Relaxed structures: Nb(110) on TaN-ended Ta2N(−12−11) (ε-Fe2N structure)

The metal film is strained to fit the substrate, and the learned potential PET-MAD placed it. DFT then relaxed the substrate's upper half and the film's two nearest planes, with the rest of the film rigid.

The substrate's slab alone (24 N and 48 Ta atoms), relaxed in r2SCAN+rVV10:
72
Lattice="7.2167 0 0 -2.8489 14.1494 0 0 0 28.427" pbc="T T F"
N 6.69 0.43 5.5
N 5.266 7.505 5.5
N -0.261 4.167 6.297
Ta -0.525 6.339 6.347
N 1.656 6.509 6.298
N -1.685 11.241 6.297
Ta -1.95 13.413 6.347
N 0.232 13.583 6.298
Ta 2.795 1.505 6.499
Ta 4.869 4.039 6.504
Ta 1.37 8.58 6.499
Ta 3.445 11.113 6.504
Ta -0.062 2.023 6.606
Ta 3.796 6.739 6.606
Ta -1.487 9.098 6.606
Ta 2.372 13.814 6.606
Ta 1.805 4.431 6.736
Ta 0.38 11.505 6.736
N 3.317 3.191 7.622
N 1.892 10.266 7.622
Ta 4.836 1.95 8.574
Ta -0.414 4.303 8.619
Ta 1.492 6.631 8.619
Ta 3.411 9.024 8.574
Ta -1.838 11.378 8.619
Ta 0.067 13.706 8.619
N -0.253 2.177 8.788
N 3.608 6.893 8.788
N -1.678 9.251 8.788
N 2.184 13.968 8.788
Ta 7.17 0.038 8.975
Ta 1.884 2.397 8.974
Ta 3.814 4.754 8.974
Ta 5.746 7.113 8.975
Ta 0.46 9.472 8.974
Ta 2.39 11.829 8.974
N 0.001 5.907 9.959
N -1.424 12.982 9.959
Ta -0.457 2.344 10.932
Ta 1.467 4.707 10.914
Ta 3.403 7.059 10.931
Ta -1.881 9.418 10.932
Ta 0.042 11.781 10.914
Ta 1.978 14.133 10.931
N 1.685 2.59 11.16
N 3.584 4.91 11.16
N 0.261 9.665 11.16
N 2.16 11.985 11.16
Ta 1.853 0.436 11.288
Ta 3.825 2.776 11.315
Ta 5.729 5.171 11.288
Ta 0.428 7.511 11.288
Ta 2.401 9.85 11.315
Ta 4.305 12.246 11.288
N 5.332 1.541 12.314
N 3.908 8.616 12.314
Ta 6.848 0.3 13.18
Ta 1.475 2.693 13.248
Ta 3.443 5.096 13.248
Ta 5.424 7.375 13.18
Ta 0.051 9.767 13.248
Ta 2.018 12.171 13.248
Ta 3.791 0.716 13.467
Ta 5.837 3.216 13.465
Ta 0.529 5.474 13.455
Ta 2.366 7.79 13.467
Ta 4.413 10.291 13.465
Ta -0.896 12.549 13.455
N 1.712 0.566 13.632
N 5.575 5.284 13.633
N 0.287 7.64 13.632
N 4.15 12.359 13.633

The strained film alone (52 Nb atoms), relaxed in r2SCAN+rVV10:
52
Lattice="7.2167 0 0 -2.8489 14.1494 0 0 0 28.427" pbc="T T F"
Nb 1.961 1.043 16.018
Nb 4.517 2.132 16.018
Nb -0.143 3.22 16.018
Nb 2.414 4.309 16.018
Nb 4.97 5.397 16.018
Nb 0.31 6.485 16.018
Nb 2.866 7.574 16.018
Nb 5.423 8.662 16.018
Nb 0.763 9.751 16.018
Nb 3.319 10.839 16.018
Nb -1.341 11.927 16.018
Nb 1.216 13.016 16.018
Nb 3.772 14.104 16.018
Nb 4.29 0.497 18.21
Nb 6.847 1.585 18.21
Nb 2.187 2.674 18.21
Nb 4.743 3.762 18.21
Nb 0.083 4.851 18.21
Nb 2.64 5.939 18.21
Nb 5.196 7.028 18.21
Nb 0.536 8.116 18.21
Nb 3.092 9.204 18.21
Nb -1.568 10.293 18.21
Nb 0.989 11.381 18.21
Nb 3.545 12.47 18.21
Nb -1.115 13.558 18.21
Nb 1.962 1.041 20.527
Nb 4.519 2.129 20.527
Nb -0.142 3.217 20.527
Nb 2.415 4.306 20.527
Nb 4.971 5.394 20.527
Nb 0.311 6.483 20.527
Nb 2.868 7.571 20.527
Nb 5.424 8.659 20.527
Nb 0.764 9.748 20.527
Nb 3.321 10.836 20.527
Nb -1.34 11.925 20.527
Nb 1.217 13.013 20.527
Nb 3.773 14.101 20.527
Nb 4.292 0.496 22.858
Nb 6.849 1.585 22.858
Nb 2.189 2.673 22.858
Nb 4.745 3.762 22.858
Nb 0.085 4.85 22.858
Nb 2.641 5.938 22.858
Nb 5.198 7.027 22.858
Nb 0.538 8.115 22.858
Nb 3.094 9.204 22.858
Nb -1.566 10.292 22.858
Nb 0.991 11.38 22.858
Nb 3.547 12.469 22.858
Nb -1.113 13.557 22.858
